Relaxed surfaces of AuZn2 (I4/mmm)

Miller indices refer to the conventional cell with roughly a = 3.3 Å, c = 8.4 Å. A slab's termination, or an adsorbate's site, needn't be the most stable one. Unless it was free, the lattice is the bulk crystal's, which may come from another functional.

A (110) slab (7 Au and 14 Zn atoms), relaxed in r2SCAN:
21
Lattice="4.7388 0 0 -2.3859 4.0943 0 0 0 28.3867" pbc="T T F"
Zn 2.381 1.355 6.935
Zn -0.028 2.739 6.935
Au 0 0 7.003
Zn 3.536 0.691 9.424
Au 1.176 2.047 9.406
Zn -1.183 3.403 9.424
Au 0 0 11.816
Zn 2.37 1.361 11.816
Zn -0.017 2.733 11.816
Zn 3.539 0.689 14.193
Au 1.176 2.047 14.193
Zn -1.186 3.405 14.193
Au 0 0 16.571
Zn 2.37 1.361 16.571
Zn -0.017 2.733 16.571
Zn 3.536 0.691 18.962
Au 1.176 2.047 18.981
Zn -1.183 3.403 18.962
Au 0 0 21.384
Zn 2.381 1.355 21.452
Zn -0.028 2.739 21.452

A (211) slab (10 Au and 20 Zn atoms), relaxed in r2SCAN:
30
Lattice="4.7388 0 0 1.2094 6.5797 0 0 0 28.4167" pbc="T T F"
Zn 4.559 3.286 7.409
Au 2.187 4.383 7.763
Zn 4.581 5.697 7.912
Zn 1.051 0.324 8.335
Au 3.456 1.482 8.855
Zn 1.156 2.605 9.586
Zn 3.514 3.861 10.179
Au 1.108 5.073 10.615
Zn 3.492 6.381 10.833
Zn 4.706 1.016 11.41
Au 2.378 2.201 12.007
Zn 4.75 3.415 12.616
Zn 2.39 4.721 13.016
Au 4.74 6.011 13.37
Zn 1.18 0.675 13.899
Zn 3.592 1.885 14.518
Au 1.241 3.128 15.047
Zn 3.591 4.418 15.401
Zn 1.231 5.724 15.801
Au 2.394 0.359 16.41
Zn 4.805 1.544 17.007
Zn 2.489 2.758 17.584
Au 4.873 4.067 17.802
Zn 2.467 5.279 18.237
Zn 4.826 6.534 18.831
Au 1.316 1.078 19.562
Zn 3.72 2.235 20.082
Zn 1.4 3.442 20.505
Au 3.794 4.757 20.653
Zn 1.422 5.853 21.007
